Relaxed structures: P-43n Ag3PO4(110) on Fm-3m ZrO2(110)

1 cell of Ag3PO4(110) on 3 of ZrO2(110), with [001] along [1-1-2]; the film is strained by +4.0% and +4.0% in the plane and −6.7% along its normal. The learned potential PET-MAD placed the film on the substrate, for up to three pairs of terminations. DFT then relaxed up to 6 Å on each side of the interface, with the rest of the substrate held and the rest of the film rigid, and the same atoms of each slab alone.

The interface (36 Ag, 114 O, 12 P and 33 Zr atoms), relaxed in r2SCAN+rVV10:
195
Lattice="3.5926 5.0807 0 -7.1852 5.0807 0 0 0 56" pbc="T T F"
O -5.389 3.863 6.817
O -1.797 3.863 6.817
O 1.796 3.863 6.817
O -5.389 6.308 6.817
O -1.796 6.308 6.817
O 1.797 6.308 6.817
Zr -3.592 5.079 7.081
Zr 0.001 5.079 7.081
Zr -3.592 10.16 7.081
Zr -1.795 2.539 8.471
Zr -5.387 7.62 8.471
Zr -1.795 7.62 8.471
O 0.001 1.272 8.654
O -3.591 3.796 8.653
O 0.002 3.796 8.653
O -3.592 6.353 8.654
O 0.001 6.353 8.654
O -3.591 8.877 8.653
O -1.796 1.271 10.448
O -5.389 3.819 10.448
O -1.796 3.819 10.448
O 1.797 3.819 10.448
O -5.388 6.352 10.448
O -1.796 6.352 10.448
Zr 0 0 10.521
Zr -3.593 5.081 10.521
Zr 0 5.081 10.521
O 0 1.27 12.236
Zr -1.796 2.54 12.236
Zr 1.796 2.54 12.236
O -3.593 3.81 12.236
O 0 3.81 12.236
O -3.593 6.351 12.236
O 0 6.351 12.236
Zr -1.796 7.621 12.236
O -3.593 8.891 12.236
Zr 0 0 14.033
O -1.796 1.27 14.033
O -5.389 3.811 14.033
O -1.796 3.811 14.033
O 1.796 3.81 14.033
Zr -3.593 5.081 14.033
Zr 0 5.081 14.033
O -5.389 6.351 14.033
O -1.796 6.351 14.033
O 0 1.27 15.829
Zr -1.796 2.54 15.829
Zr 1.796 2.54 15.829
O -3.593 3.81 15.829
O 0 3.81 15.829
O -3.593 6.351 15.829
O 0 6.351 15.829
Zr -1.796 7.621 15.829
O -3.593 8.891 15.829
Zr 0 0 17.625
O -1.796 1.27 17.625
O -5.389 3.811 17.625
O -1.796 3.811 17.625
O 1.796 3.81 17.625
Zr -3.593 5.081 17.625
Zr 0 5.081 17.625
O -5.389 6.351 17.625
O -1.796 6.351 17.625
O 0 1.27 19.422
Zr -1.796 2.54 19.422
Zr 1.796 2.54 19.422
O -3.593 3.81 19.422
O 0 3.81 19.422
O -3.593 6.351 19.422
O 0 6.351 19.422
Zr -1.796 7.621 19.422
O -3.593 8.891 19.422
O 1.812 3.642 21.235
O -1.816 3.65 21.218
Zr -3.6 5.052 21.172
Zr -0.007 5.07 21.18
O -5.383 6.175 21.194
O -1.814 6.18 21.216
O 1.807 6.183 21.225
O -1.786 8.714 21.233
Zr -3.579 10.133 21.182
O 0.037 1.392 23.034
O -3.606 3.919 23.044
O -0.001 3.915 22.976
O -0.024 6.468 22.995
O -3.565 9.016 23.018
Zr -1.785 2.561 23.092
Zr 1.801 2.589 23.117
O -3.613 6.476 23.053
Zr -1.802 7.64 23.136
Zr -0.057 0.054 24.697
Zr -3.575 5.12 24.692
Zr -0.007 5.095 24.664
O 1.778 6.285 24.724
O -1.733 3.773 24.813
O 1.803 3.764 24.791
O -1.783 6.262 24.84
O -5.399 6.248 24.924
O -1.817 8.844 24.889
Ag -2.637 2.596 26.571
Ag -2.309 7.854 26.734
O -3.453 4.757 26.796
O 0.49 5.167 26.806
Ag -5.46 7.302 26.843
O 3.097 5.195 26.874
P 1.78 5.127 27.675
P -3.247 5.257 28.251
O -3.453 6.793 28.252
Ag -0.491 3.068 28.492
O 1.734 3.826 28.514
O 1.692 6.341 28.647
O -1.84 4.926 28.76
Ag -0.567 7.123 28.918
O -4.313 4.555 29.123
Ag -5.861 5.806 29.885
Ag -3.835 8.415 30.065
O -0.044 2.14 30.749
O -1.913 7.256 30.772
Ag 1.418 6.011 31.055
Ag -2.249 4.834 31.158
O -3.351 2.917 31.932
O -0.025 4.379 31.933
P 0.491 2.917 31.991
O -5.418 4.382 32.048
P -1.307 8.001 31.993
O 2.04 2.915 32.051
Ag 3.258 4.846 32.91
Ag -3.998 6.169 32.903
O -0.062 2.192 33.245
O -1.798 7.24 33.251
Ag -2.14 3.009 33.962
Ag -0.349 5.539 33.965
O -3.596 4.697 34.68
O 1.733 4.734 34.686
Ag 1.463 2.312 35.024
Ag -2.204 8.711 35.028
O 0.242 0.377 35.877
P -3.102 5.458 35.937
P 2.285 5.461 35.939
O -3.618 6.92 35.879
O -1.825 1.841 35.994
O -1.553 5.455 35.997
Ag -0.405 3.628 36.849
Ag -0.335 7.386 36.856
O -3.655 4.733 37.191
O 1.794 4.699 37.197
Ag -5.732 5.55 37.908
Ag -3.941 8.08 37.911
O -0.003 2.157 38.626
O -1.86 7.274 38.632
Ag -2.13 4.852 38.97
Ag 1.389 6.171 38.974
O -3.351 2.917 39.823
O -0.025 4.379 39.825
P 0.491 2.917 39.883
O 2.04 2.915 39.943
O -5.418 4.382 39.94
P -1.307 8.001 39.885
Ag 3.258 4.846 40.802
Ag -3.998 6.169 40.794
O -0.062 2.192 41.137
O -1.798 7.24 41.143
Ag -2.14 3.009 41.854
Ag -0.349 5.539 41.856
O -3.596 4.697 42.572
O 1.733 4.734 42.578
Ag 1.463 2.312 42.915
Ag -2.204 8.711 42.919
O 0.242 0.377 43.769
P -3.102 5.458 43.829
P 2.285 5.461 43.83
O -3.618 6.92 43.771
O -1.825 1.841 43.886
O -1.553 5.455 43.889
Ag -0.373 3.613 44.724
Ag -0.407 7.371 44.748
O -3.651 4.719 45.086
O 1.788 4.721 45.114
Ag -5.516 5.73 45.796
Ag -3.829 8.367 45.859
O 0.159 2.112 46.416
O -1.945 7.428 46.543
Ag -2.214 4.279 46.77
Ag 1.163 6.167 46.79
P 0.425 2.652 47.858
O -0.238 4.064 47.88
P -1.408 8.01 47.887
O -3.49 2.621 47.999
O -5.269 4.444 47.962
O 1.948 2.886 48.077
Ag -3.872 6.032 48.406
Ag 2.924 4.767 48.457
O -0.159 1.703 48.889
O -2.184 7.336 49.072
Ag -1.159 5.443 49.18

The strained slab of P-43n Ag3PO4(110) alone (36 Ag, 48 O and 12 P atoms), relaxed in r2SCAN+rVV10:
96
Lattice="3.5926 5.0807 0 -7.1852 5.0807 0 0 0 35.84" pbc="T T F"
Ag -3.092 2.295 6.631
O 1.388 5.455 6.609
O -3.949 4.236 6.875
Ag -2.2 8.246 7.464
Ag 1.211 1.955 7.587
O -3.622 6.622 7.577
O 0.083 0.125 7.729
O -1.726 4.973 7.854
P -3.255 5.16 7.922
P 2.135 5.219 7.914
O 1.763 3.849 8.569
O 1.738 6.326 8.943
Ag -0.771 3.396 9.029
Ag -0.546 6.55 9.135
O -3.773 4.797 9.343
Ag -3.832 8.128 9.941
Ag -5.708 5.649 10.056
O 0.005 2.137 10.801
O -1.915 7.283 10.807
Ag -2.199 4.802 11.086
Ag 1.44 6.02 11.214
O -3.34 2.912 11.991
O -0.014 4.374 11.993
P 0.502 2.912 12.051
O 2.051 2.91 12.111
O -5.407 4.377 12.108
P -1.297 7.996 12.053
Ag 3.269 4.84 12.97
Ag -3.987 6.164 12.962
O -0.051 2.187 13.305
O -1.787 7.234 13.31
Ag -2.129 3.004 14.022
Ag -0.337 5.534 14.024
O -3.585 4.692 14.74
O 1.744 4.728 14.745
Ag 1.474 2.306 15.083
Ag -2.193 8.706 15.087
O 0.253 0.371 15.937
O -3.607 6.914 15.939
P -3.091 5.452 15.997
P 2.296 5.455 15.998
O -1.814 1.836 16.054
O -1.542 5.45 16.057
Ag -0.394 3.623 16.908
Ag -0.324 7.381 16.915
O -3.644 4.727 17.25
O 1.805 4.694 17.256
Ag -5.722 5.544 17.967
Ag -3.93 8.074 17.97
O 0.008 2.151 18.686
O -1.849 7.269 18.691
Ag -2.119 4.847 19.029
Ag 1.4 6.165 19.033
O -3.34 2.912 19.883
P 0.502 2.912 19.942
O -0.014 4.374 19.885
P -1.297 7.996 19.944
O 2.051 2.91 20.002
O -5.407 4.377 19.999
Ag 3.269 4.84 20.861
Ag -3.987 6.164 20.854
O -0.051 2.187 21.196
O -1.787 7.234 21.202
Ag -2.129 3.004 21.913
Ag -0.337 5.534 21.916
O -3.585 4.692 22.631
O 1.744 4.728 22.637
Ag 1.474 2.306 22.975
Ag -2.193 8.706 22.979
O 0.253 0.371 23.828
O -3.607 6.914 23.83
O -1.814 1.836 23.945
O -1.542 5.45 23.948
P -3.091 5.452 23.888
P 2.296 5.455 23.89
Ag -0.362 3.608 24.784
Ag -0.396 7.366 24.808
O -3.64 4.714 25.145
O 1.799 4.716 25.173
Ag -5.505 5.725 25.855
Ag -3.817 8.362 25.919
O 0.17 2.106 26.475
O -1.934 7.422 26.603
Ag -2.203 4.274 26.83
Ag 1.174 6.162 26.849
P 0.436 2.646 27.918
O -0.227 4.059 27.939
P -1.397 8.005 27.946
O -5.258 4.439 28.021
O -3.479 2.616 28.058
O 1.959 2.88 28.137
Ag 2.935 4.762 28.516
Ag -3.861 6.027 28.466
O -0.148 1.698 28.948
O -2.173 7.331 29.131
Ag -1.148 5.438 29.239
